Relaxed structures: W on InGaAs2(001)

The contact is strained to fit the semiconductor's face, in one or more orientations, and the learned potential PET-MAD chose the terminations. DFT then relaxed each cell, with the semiconductor's middle held.

A periodic cell with two interfaces (As42Ga18In21W72), relaxed in r2SCAN:
153
Lattice="4.1541 8.3083 0 -8.3083 4.1541 0 -2.1804 -0.815 36.1616" pbc="T T T"
As -6.231 4.154 0
As -2.077 4.154 0
As 2.077 4.154 0
As -2.077 8.308 0
As 2.077 8.308 0
In -2.077 2.077 1.597
In -6.231 6.231 1.597
In -2.077 6.231 1.597
In 2.077 6.231 1.597
In -2.077 10.385 1.597
As -4.154 2.077 3.195
As 0 2.077 3.195
As -4.154 6.231 3.195
As 0 6.231 3.195
As -4.154 10.385 3.195
Ga -8.308 4.154 4.557
Ga -4.154 4.154 4.557
Ga 0 4.154 4.557
Ga -4.154 8.308 4.557
Ga 0 8.308 4.557
As -2.08 4.145 5.948
As -6.222 8.302 5.905
As 2.062 8.281 5.894
As -6.248 4.228 5.951
As -2.086 8.258 5.999
In -2.6 2.004 7.437
In 2.699 6.223 7.4
In -2.77 10.43 7.388
In -6.593 6.308 7.6
In -2.237 6.169 7.732
Ga 0.46 3.059 9.813
As -0.843 0.449 9.908
Ga -3.523 1.817 9.882
As -6.241 2.995 9.948
Ga -2.142 4.367 9.947
As -4.975 5.891 9.942
As 1.971 5.828 9.979
As -0.756 7.212 9.952
As -3.552 8.621 9.992
W -4.283 3.83 11.514
W -6.998 5.093 11.488
W -0.064 5.2 11.516
W -2.862 6.546 11.486
W -5.634 7.919 11.478
W 1.327 7.921 11.483
W -1.457 9.282 11.486
W -4.249 10.737 11.474
W -1.455 2.37 11.606
W -3.547 8.621 13.044
W -0.776 0.308 13.079
W -3.55 1.699 13.062
W -6.32 3.079 13.086
W 0.615 3.079 13.062
W -2.163 4.475 13.064
W -4.938 5.855 13.088
W 1.996 5.855 13.086
W -0.774 7.236 13.073
W -1.472 2.392 14.714
W -4.241 3.774 14.694
W -7.009 5.159 14.696
W -0.086 5.16 14.697
W -2.854 6.545 14.685
W -5.625 7.927 14.689
W 1.299 7.929 14.687
W -1.472 9.312 14.691
W -4.242 10.696 14.693
W -0.779 0.307 16.294
W -3.554 1.695 16.297
W -6.322 3.076 16.298
W 0.608 3.083 16.29
W -2.166 4.471 16.291
W -4.933 5.853 16.298
W 1.993 5.851 16.297
W -0.783 7.239 16.295
W -3.548 8.62 16.295
W -1.477 2.387 17.907
W -4.248 3.774 17.907
W -7.009 5.154 17.909
W -0.087 5.162 17.91
W -2.858 6.551 17.914
W -5.621 7.932 17.914
W 1.293 7.923 17.906
W -1.477 9.311 17.921
W -4.238 10.692 17.92
W -3.546 1.694 19.518
W -6.321 3.081 19.521
W -9.089 4.469 19.505
W -2.164 4.463 19.5
W -4.938 5.853 19.518
W -7.707 7.237 19.486
W -0.781 7.233 19.521
W -3.549 8.619 19.536
W -6.319 10.003 19.515
W -1.479 2.393 21.122
W -4.235 3.774 21.102
W -7.019 5.168 21.14
W -0.088 5.151 21.142
W -2.863 6.538 21.147
W -5.643 7.922 21.143
W 1.299 7.929 21.12
W -4.245 10.696 21.141
W -1.465 9.305 21.157
W -7.727 7.24 22.624
W -3.506 1.705 22.735
W -6.267 3.103 22.719
W -9.147 4.475 22.669
W -2.22 4.455 22.687
W -4.921 5.831 22.721
W -0.751 7.192 22.735
W -6.298 10.017 22.699
W -3.574 8.61 22.78
As -5.727 7.883 24.137
As -1.472 9.299 24.086
As -4.205 10.815 24.134
As -2.833 6.534 24.174
As -4.206 3.722 24.301
As 1.262 7.904 24.274
In -1.38 2.401 24.727
In -7.072 5.15 24.682
In -0.146 5.198 24.99
In -4.257 9.162 26.229
In -4.145 1.132 26.368
In -4.062 5.395 26.5
As -6.604 9.585 27.306
As -1.789 1.414 27.406
As -6.51 5.397 27.368
As -1.737 5.44 27.559
As -2.18 9.513 27.771
Ga 2.012 7.496 28.727
Ga -6.422 7.558 28.766
Ga -6.349 3.4 28.915
Ga -2.11 3.378 28.88
Ga -2.14 7.399 29.038
As -8.444 3.346 30.219
As -4.227 3.355 30.216
As -4.329 7.478 30.21
As -0.076 3.331 30.273
As -0.006 7.509 30.255
In -4.258 1.262 31.839
In -8.412 5.416 31.839
In -4.258 5.416 31.839
In -0.103 5.416 31.839
In -4.258 9.57 31.839
As -2.18 1.262 33.436
As -6.335 5.416 33.436
As -2.18 5.416 33.436
As -6.335 9.57 33.436
As -2.18 9.57 33.436
Ga -6.335 3.339 34.799
Ga -2.18 3.339 34.799
Ga -6.335 7.493 34.799
Ga -2.18 7.493 34.799
Ga 1.974 7.493 34.799

A periodic cell with two interfaces (As54Ga24In27W90), relaxed in r2SCAN:
195
Lattice="-8.3083 0 0 -4.1541 -12.4624 0 -0.2029 -3.6369 38.807" pbc="T T T"
As -10.385 -8.308 0
As -6.231 -8.308 0
As -6.231 -4.154 0
As -2.077 -4.154 0
As -6.231 0 0
As -2.077 0 0
In -10.385 -10.385 1.597
In -6.231 -10.385 1.597
In -6.231 -6.231 1.597
In -2.077 -6.231 1.597
In -6.231 -2.077 1.597
In -2.077 -2.077 1.597
As -8.308 -10.385 3.195
As -4.154 -10.385 3.195
As -8.308 -6.231 3.195
As -4.154 -6.231 3.195
As -8.308 -2.077 3.195
As -4.154 -2.077 3.195
Ga -8.308 -12.462 4.557
Ga -4.154 -12.462 4.557
Ga -8.308 -8.308 4.557
Ga -4.154 -8.308 4.557
Ga -8.308 -4.154 4.557
Ga -4.154 -4.154 4.557
As -6.24 -12.519 5.913
As -10.393 -12.415 5.854
As -10.386 -8.335 5.873
As -6.215 -8.241 5.931
As -6.246 -4.19 5.978
As -2.062 -4.162 5.976
In -6.233 -10.386 7.434
In -6.35 -2.008 7.428
In -10.388 -10.382 7.521
In -1.992 -6.311 7.507
In -1.963 -2.093 7.633
In -6.274 -6.23 7.708
As -4.191 -10.956 8.977
As -8.274 -9.836 8.995
As -4.264 -1.846 8.956
As -3.999 -6.434 9.177
As -8.392 -6.19 9.337
As -8.209 -2.18 9.327
Ga -8.303 -12.04 9.788
Ga -4.181 -8.768 9.816
Ga -8.345 -4.195 10.888
In -5.22 -2.54 11.282
Ga -12.333 -13.536 11.533
Ga -8.467 -7.353 11.517
Ga -3.195 -5.966 11.501
As -6.052 -5.258 11.627
As -2.348 -3.328 11.608
As -6.743 -12.242 11.733
As -10.081 -11.963 11.69
As -10.715 -8.889 11.675
As -5.793 -8.742 11.725
W -10.157 -7.138 13.638
W -4.909 -6.336 13.641
W -7.922 -5.484 13.57
W -8.745 -3.026 13.55
W -3.441 -2.173 13.633
W -6.5 -1.359 13.64
W -5.37 -12.942 13.708
W -8.434 -12.138 13.684
W -11.541 -11.316 13.678
W -6.257 -10.486 13.661
W -9.299 -9.658 13.663
W -4.082 -8.834 13.671
W -7.148 -8.034 13.715
W -2.682 -4.701 13.751
W -5.676 -3.809 13.75
W -12.191 -13.402 15.914
W -6.941 -12.57 15.936
W -10.005 -11.724 15.912
W -4.742 -10.89 15.937
W -7.777 -10.08 15.935
W -10.819 -9.245 15.907
W -5.575 -8.401 15.93
W -8.634 -7.571 15.915
W -3.362 -6.772 15.925
W -6.412 -5.92 15.898
W -9.432 -5.075 15.908
W -4.181 -4.251 15.925
W -7.233 -3.431 15.9
W -1.951 -2.586 15.897
W -5 -1.735 15.923
W -10.689 -13.808 18.175
W -5.424 -12.981 18.186
W -8.47 -12.148 18.189
W -11.517 -11.313 18.178
W -6.257 -10.485 18.184
W -9.304 -9.654 18.18
W -4.044 -8.824 18.191
W -7.089 -7.989 18.186
W -10.138 -7.16 18.175
W -4.876 -6.325 18.175
W -7.92 -5.498 18.181
W -2.657 -4.665 18.18
W -5.709 -3.838 18.181
W -8.754 -3.008 18.179
W -3.489 -2.179 18.18
W -12.211 -13.395 20.444
W -9.995 -11.729 20.449
W -3.35 -6.739 20.448
W -9.446 -5.087 20.445
W -7.23 -3.427 20.449
W -9.165 -14.227 20.453
W -6.946 -12.563 20.457
W -4.734 -10.9 20.45
W -7.78 -10.065 20.452
W -10.823 -9.233 20.452
W -5.566 -8.402 20.455
W -8.61 -7.575 20.452
W -6.397 -5.913 20.462
W -4.185 -4.257 20.452
W -1.968 -2.599 20.451
W -10.698 -13.807 22.718
W -5.434 -12.979 22.705
W -8.458 -12.138 22.71
W -3.205 -11.318 22.7
W -6.238 -10.477 22.733
W -9.281 -9.633 22.723
W -4.007 -8.816 22.7
W -7.075 -8.004 22.718
W -1.825 -7.146 22.711
W -4.892 -6.317 22.724
W -7.924 -5.515 22.718
W -2.673 -4.676 22.735
W -5.722 -3.833 22.729
W -0.468 -3.016 22.698
W -3.511 -2.197 22.717
W -9.178 -14.184 24.946
W -6.976 -12.608 24.929
W -9.965 -11.704 24.904
W -2.506 -9.246 24.939
W -5.535 -8.391 24.95
W -3.372 -6.756 24.946
W -6.409 -5.928 24.945
W -7.257 -3.439 24.923
W -1.951 -2.56 24.944
W -3.913 -13.406 24.966
W -4.739 -10.895 24.951
W -7.749 -10.099 25.033
W -8.61 -7.573 25.001
W -1.143 -5.072 24.998
W -4.157 -4.231 25.079
As -10.684 -12.929 26.953
As -6.314 -11.355 27.044
As -7.062 -8.188 26.973
As -1.963 -7.342 26.975
As -2.425 -4.01 27.048
As -5.723 -3.224 26.976
In -4.037 -9.412 27.334
In -9.432 -10.313 27.4
In -4.886 -6.155 27.354
In -7.828 -5.22 27.361
In -5.428 -13.921 27.469
In -10.339 -14.14 29.285
In -6.643 -9.847 29.297
In -2.239 -5.66 29.265
As -4.506 -14.075 30.052
As -7.957 -14 30.113
As -9.056 -9.972 30.142
As -4.166 -9.79 30.066
As -8.108 -5.678 30.101
As -4.684 -5.712 30.097
Ga -4.369 -11.964 31.444
Ga -8.521 -12.061 31.537
Ga -8.571 -7.811 31.463
Ga -4.399 -7.755 31.501
Ga -8.485 -3.648 31.525
Ga -4.297 -3.53 31.496
As -10.62 -11.966 32.872
As -6.421 -11.919 32.873
As -6.483 -7.813 32.86
As -2.317 -7.769 32.87
As -2.245 -3.666 32.892
As -6.39 -3.618 32.871
In -10.588 -14.022 34.484
In -6.434 -14.022 34.484
In -10.588 -9.868 34.484
In -6.434 -9.868 34.484
In -6.434 -5.714 34.484
In -2.28 -5.714 34.484
As -8.511 -14.022 36.081
As -4.357 -14.022 36.081
As -8.511 -9.868 36.081
As -4.357 -9.868 36.081
As -8.511 -5.714 36.081
As -4.357 -5.714 36.081
Ga -8.511 -11.945 37.444
Ga -4.357 -11.945 37.444
Ga -8.511 -7.791 37.444
Ga -4.357 -7.791 37.444
Ga -8.511 -3.637 37.444
Ga -4.357 -3.637 37.444

A periodic cell with two interfaces (As54Ga26In24W90), relaxed in r2SCAN:
194
Lattice="-8.3083 0 0 -4.1541 -12.4624 0 4.6525 5.1511 38.6025" pbc="T T T"
As -10.385 -8.308 0
As -6.231 -8.308 0
As -6.231 -4.154 0
As -2.077 -4.154 0
As -6.231 0 0
As -2.077 0 0
In -10.385 -10.385 1.597
In -6.231 -10.385 1.597
In -6.231 -6.231 1.597
In -2.077 -6.231 1.597
In -6.231 -2.077 1.597
In -2.077 -2.077 1.597
As -8.308 -10.385 3.195
As -4.154 -10.385 3.195
As -8.308 -6.231 3.195
As -4.154 -6.231 3.195
As -8.308 -2.077 3.195
As -4.154 -2.077 3.195
Ga -8.308 -8.308 4.557
Ga -4.154 -8.308 4.557
Ga -8.308 -4.154 4.557
Ga -4.154 -4.154 4.557
Ga -4.154 0 4.557
Ga 0 0 4.557
As -10.403 -8.345 5.901
As -6.22 -8.292 5.883
As -6.248 -4.179 5.882
As -2.058 -4.119 5.903
As -6.223 -0.002 5.997
As -2.083 -0.009 6.005
In -2.085 -6.232 7.443
In -6.207 -10.316 7.521
In -6.244 -6.236 7.514
In -6.257 -2.153 7.516
In -10.351 -10.36 7.604
In -2.095 -2.114 7.621
As -8.351 -6.815 8.984
As -4.138 -5.663 8.975
As -8.237 -10.235 9.223
As -4.177 -10.195 9.185
As -8.265 -2.307 9.208
As -4.231 -2.228 9.212
Ga -4.069 -7.85 9.804
Ga -8.392 -4.644 9.86
Ga -4.165 -0.003 10.105
Ga -4.563 -10.498 11.608
Ga -8.271 -9.496 11.585
Ga -4.216 -2.929 11.581
Ga -7.932 -1.936 11.621
As -2.409 -7.829 11.714
As -5.718 -7.747 11.745
As -1.806 -4.57 11.707
As -2.24 -0.295 11.711
As -6.094 0.321 11.72
As -6.717 -4.85 11.788
W -6.854 -8.717 13.74
W -4.03 -8.703 13.696
W -4.899 -6.205 13.72
W -2.11 -6.21 13.682
W -8.498 -3.734 13.695
W -5.677 -3.691 13.734
W -3.73 -1.223 13.707
W -4.634 1.263 13.719
W -9.562 -8.716 13.758
W -7.659 -6.227 13.774
W -2.962 -3.704 13.77
W -6.525 -1.219 13.755
W -0.991 -1.247 13.785
W -1.846 1.257 13.753
W 0.931 1.288 13.784
W -7.788 -9.961 16.011
W -2.259 -9.957 15.991
W -5.029 -9.941 15.994
W -8.632 -7.466 15.998
W -5.834 -7.454 15.967
W -3.083 -7.462 15.969
W -6.688 -4.972 15.974
W -3.901 -4.962 15.985
W -1.138 -4.959 15.978
W -7.497 -2.484 15.991
W -4.744 -2.464 16.01
W -1.966 -2.469 15.994
W -5.562 0.017 15.989
W -2.811 0.02 15.984
W -0.033 0.016 16
W -4.053 -8.705 18.241
W -7.64 -6.215 18.24
W -4.883 -6.21 18.241
W -2.941 -3.723 18.247
W -0.172 -3.723 18.244
W -9.587 -8.703 18.254
W -6.819 -8.707 18.252
W -2.113 -6.214 18.255
W -5.706 -3.719 18.251
W -6.543 -1.227 18.262
W -3.769 -1.227 18.254
W -1.004 -1.227 18.25
W -4.605 1.262 18.251
W -1.835 1.261 18.258
W 0.938 1.265 18.251
W -8.61 -7.462 20.512
W -5.845 -7.46 20.509
W -3.082 -7.458 20.51
W -6.677 -4.965 20.512
W -3.914 -4.966 20.524
W -1.138 -4.971 20.503
W -7.51 -2.477 20.516
W -4.735 -2.473 20.516
W -1.972 -2.482 20.521
W -5.575 0.02 20.523
W -2.808 0.02 20.519
W -0.042 0.017 20.519
W -3.628 2.509 20.524
W -0.862 2.509 20.52
W 1.907 2.509 20.511
W -6.803 -8.709 22.783
W -4.052 -8.72 22.772
W -1.279 -8.706 22.754
W -7.629 -6.199 22.753
W -4.87 -6.216 22.776
W -2.106 -6.22 22.77
W -5.701 -3.714 22.791
W -2.929 -3.729 22.789
W -0.158 -3.715 22.787
W -1.023 -1.251 22.769
W -6.529 -1.222 22.764
W -3.784 -1.229 22.794
W 0.927 1.248 22.777
W -4.602 1.273 22.811
W -1.853 1.253 22.806
W -8.538 -7.426 24.947
W -0.056 -0.046 24.95
W -3.077 -7.468 25.006
W -6.651 -4.976 25.022
W -1.136 -4.967 25.034
W -3.901 -4.948 25.013
W -4.721 -2.454 25.036
W 0.805 -2.468 25.017
W -3.648 2.526 25.046
W 1.907 2.514 24.999
W -5.821 -7.47 25.053
W -1.972 -2.429 25.063
W -5.618 -0.031 25.091
W -2.821 -0.001 25.085
W -0.872 2.486 25.052
As -1.247 -8.545 26.906
As -2.569 -5.92 26.947
As 0.836 1.184 26.938
As -5.282 -4.02 27.031
As -0.446 -3.462 27.016
As -2.215 1.594 27.123
Ga -4.766 1.238 27.234
In -7.075 -6.417 27.478
In -4.735 -8.394 27.581
In -1.936 -1.203 27.833
In -5.752 -1.366 27.887
In -1.709 -5.141 29.358
In 2.828 2.772 29.357
As 0.371 -1.108 29.544
As -3.765 -1.144 29.805
As -7.537 -5.416 29.96
As -4.163 -5.203 30.045
As 0.355 3.199 29.974
As -3.061 3.121 30.062
Ga 0.497 -3.021 31.169
Ga -3.566 0.948 31.249
Ga 0.451 0.86 31.159
Ga -3.746 -3.126 31.326
Ga -7.734 -7.418 31.447
Ga -3.671 -7.21 31.404
As -1.586 -3.161 32.621
As 2.573 0.992 32.587
As -1.558 -7.311 32.71
As -5.818 -3.125 32.683
As -1.536 0.952 32.672
As -5.692 -7.304 32.799
In -5.733 -5.234 34.28
In -1.579 -5.234 34.28
In -5.733 -1.08 34.28
In -1.579 -1.08 34.28
In -1.579 3.074 34.28
In 2.575 3.074 34.28
As -3.656 -5.234 35.877
As 0.498 -5.234 35.877
As -3.656 -1.08 35.877
As 0.498 -1.08 35.877
As -3.656 3.074 35.877
As 0.498 3.074 35.877
Ga -7.81 -7.311 37.24
Ga -3.656 -7.311 37.24
Ga -3.656 -3.157 37.24
Ga 0.498 -3.157 37.24
Ga -3.656 0.997 37.24
Ga 0.498 0.997 37.24
